Relaxed surfaces of BaPdPt2La2 (Cmcm)

Miller indices refer to the conventional cell with roughly a = 4.1 Å, b = 34.4 Å, c = 4.5 Å. A slab's termination, or an adsorbate's site, needn't be the most stable one. Unless it was free, the lattice is the bulk crystal's, which may come from another functional.

A (010) slab (2 Ba, 4 La, 2 Pd and 4 Pt atoms), relaxed in r2SCAN+rVV10:
12
Lattice="4.0786 0 0 0 4.4976 0 0 0 30.2693" pbc="T T F"
Ba 0 1.124 7.84
Pd 2.039 3.373 8.883
Pt 2.039 1.124 10.648
La 0 3.373 11.144
La 2.039 1.124 13.631
Pt 0 3.373 14.143
Pt 0 1.124 16.127
La 2.039 3.373 16.639
La 0 1.124 19.125
Pt 2.039 3.373 19.621
Pd 2.039 1.124 21.386
Ba 0 3.373 22.429
